Relaxed structures: Fm-3m Rb2TeCl6(110) on F-43m GaAs(110)

1 cell of Rb2TeCl6(110) on 3 of GaAs(110), with [1-10] along [1-1-2]; the film is strained by −3.5% and −3.5% in the plane and +3.5% along its normal. The learned potential PET-MAD placed the film on the substrate, for up to three pairs of terminations. DFT then relaxed up to 6 Å on each side of the interface, with the rest of the substrate held and the rest of the film rigid, and the same atoms of each slab alone.

The interface (36 As, 36 Cl, 36 Ga, 12 Rb and 6 Te atoms), relaxed in r2SCAN+rVV10:
126
Lattice="3.9949 5.6497 0 -7.9899 5.6497 0 0 0 60.48" pbc="T T F"
As -0.008 1.229 7.209
As -4.003 6.878 7.209
As -0.008 6.878 7.209
Ga -2.005 2.421 7.878
Ga -6 8.071 7.878
Ga -2.005 8.071 7.878
Ga -0.001 0.015 9.363
Ga -3.996 5.665 9.363
Ga -0.001 5.665 9.363
As -5.995 4.246 9.463
As -2 4.246 9.463
As 1.995 4.246 9.463
As -0.001 1.387 11.428
As -3.996 7.037 11.428
As -0.001 7.037 11.428
Ga -1.998 2.811 11.46
Ga -5.993 8.46 11.46
Ga -1.998 8.46 11.46
Ga 0 0 13.442
As -5.992 4.237 13.442
As -1.998 4.237 13.442
As 1.998 4.237 13.442
Ga -3.995 5.65 13.442
Ga 0 5.65 13.442
As 0 1.412 15.439
Ga -1.998 2.825 15.439
Ga 1.998 2.825 15.439
As -3.995 7.062 15.439
As 0 7.062 15.439
Ga -1.998 8.475 15.439
Ga 0 0 17.437
As -5.992 4.237 17.437
As -1.998 4.237 17.437
As 1.998 4.237 17.437
Ga -3.995 5.65 17.437
Ga 0 5.65 17.437
As 0 1.412 19.434
Ga -1.998 2.825 19.434
Ga 1.998 2.825 19.434
As -3.995 7.062 19.434
As 0 7.062 19.434
Ga -1.998 8.475 19.434
Ga 0 0 21.432
As -5.992 4.237 21.432
As -1.998 4.237 21.432
As 1.998 4.237 21.432
Ga -3.995 5.65 21.432
Ga 0 5.65 21.432
As 0 1.412 23.429
Ga -1.998 2.825 23.429
Ga 1.998 2.825 23.429
As -3.995 7.062 23.429
As 0 7.062 23.429
Ga -1.998 8.475 23.429
Ga -3.995 5.646 25.408
Ga -0.014 5.649 25.424
As -1.991 9.871 25.433
Ga -3.989 11.28 25.384
As -2.004 4.222 25.453
As 1.989 4.231 25.46
As -0.054 1.442 27.328
As -3.972 7.068 27.394
As 0.022 7.062 27.407
Ga -5.995 8.412 27.45
Ga -1.973 8.493 27.47
Ga -2.025 2.918 27.557
Ga -3.824 11.112 29.085
Ga -3.991 5.412 29.16
As 1.966 4.323 29.442
Ga -0.245 5.637 29.369
As -1.978 9.708 29.567
As -2.045 4.075 29.706
Cl 0.018 1.39 30.85
Cl -3.883 6.874 31.145
Cl -0.1 7.104 31.09
Te 2.041 2.902 31.783
Cl 0.251 4.228 32.832
Rb -5.184 4.259 32.847
Cl -4.34 9.881 33.081
Rb -1.792 1.441 33.338
Cl -6.382 7.02 34.481
Cl -0.957 6.939 34.708
Cl -2.721 4.164 34.921
Rb 0.305 3.804 36.409
Cl 2.158 6.7 36.59
Rb -3.945 6.88 36.608
Te 0.089 8.246 36.62
Cl -1.941 9.715 36.601
Cl -2.855 4.011 38.423
Cl -0.909 6.807 38.427
Cl -6.905 6.809 38.477
Cl -4.858 9.66 38.478
Cl 0.042 4.041 40.308
Cl -3.804 6.786 40.302
Rb 2.089 6.838 40.309
Te -5.879 8.233 40.307
Rb -1.855 9.635 40.308
Cl -6.901 6.807 42.139
Cl -4.853 9.661 42.134
Cl -2.86 4.01 42.189
Cl -0.913 6.809 42.188
Rb 0.143 3.985 44.019
Rb -3.903 6.838 44.021
Cl 2.188 6.786 44.013
Te 0.113 8.233 44.018
Cl -1.955 9.69 44.019
Cl -2.855 4.011 45.845
Cl -0.909 6.807 45.85
Cl -6.905 6.809 45.899
Cl -4.858 9.66 45.901
Cl 0.05 4.056 47.713
Cl -3.819 6.766 47.709
Te -5.879 8.234 47.721
Rb 2.053 6.869 47.762
Rb -1.824 9.604 47.76
Cl -2.892 3.994 49.641
Cl -6.892 6.807 49.586
Cl -0.89 6.83 49.64
Cl -4.865 9.663 49.58
Rb 0.026 4.06 51.22
Rb -3.795 6.763 51.238
Cl 2.194 6.763 51.538
Cl -1.971 9.716 51.55
Te 0.111 8.236 51.6
Cl -2.825 4.073 53.282
Cl -0.939 6.743 53.286

The strained slab of Fm-3m Rb2TeCl6(110) alone (36 Cl, 12 Rb and 6 Te atoms), relaxed in r2SCAN+rVV10:
54
Lattice="3.9949 5.6497 0 -7.9899 5.6497 0 0 0 35.84" pbc="T T F"
Cl -6.95 6.74 6.816
Cl -4.834 9.725 6.814
Cl -3.805 6.755 8.534
Te -5.885 8.229 8.489
Cl 0.025 4.054 8.556
Rb 2.187 6.758 8.867
Rb -1.972 9.701 8.854
Cl -6.885 6.811 10.447
Cl -4.876 9.642 10.446
Cl -2.87 4.02 10.52
Cl -0.921 6.795 10.519
Rb 0.179 3.939 12.304
Rb -3.961 6.872 12.309
Cl 2.165 6.761 12.368
Te 0.104 8.23 12.368
Cl -1.953 9.699 12.378
Cl -2.864 4.007 14.181
Cl -6.913 6.805 14.235
Cl -0.917 6.803 14.186
Cl -4.866 9.656 14.237
Cl 0.034 4.037 16.066
Cl -3.812 6.782 16.06
Rb 2.081 6.834 16.068
Te -5.888 8.229 16.065
Rb -1.863 9.631 16.067
Cl -2.869 4.007 17.948
Cl -6.909 6.803 17.897
Cl -0.921 6.805 17.946
Cl -4.861 9.657 17.892
Rb 0.135 3.981 19.778
Rb -3.911 6.834 19.779
Cl 2.18 6.782 19.771
Te 0.105 8.229 19.777
Cl -1.963 9.686 19.777
Cl -2.864 4.007 21.603
Cl -0.917 6.803 21.608
Cl -6.913 6.805 21.657
Cl -4.866 9.656 21.659
Cl 0.042 4.053 23.471
Cl -3.827 6.762 23.467
Rb 2.045 6.865 23.52
Te -5.888 8.23 23.479
Rb -1.832 9.6 23.519
Cl -6.9 6.803 25.344
Cl -4.874 9.659 25.339
Cl -2.9 3.99 25.4
Cl -0.898 6.826 25.399
Rb 0.018 4.056 26.979
Rb -3.803 6.76 26.997
Cl 2.186 6.759 27.296
Cl -1.979 9.712 27.308
Te 0.103 8.232 27.359
Cl -2.833 4.069 29.041
Cl -0.947 6.739 29.044
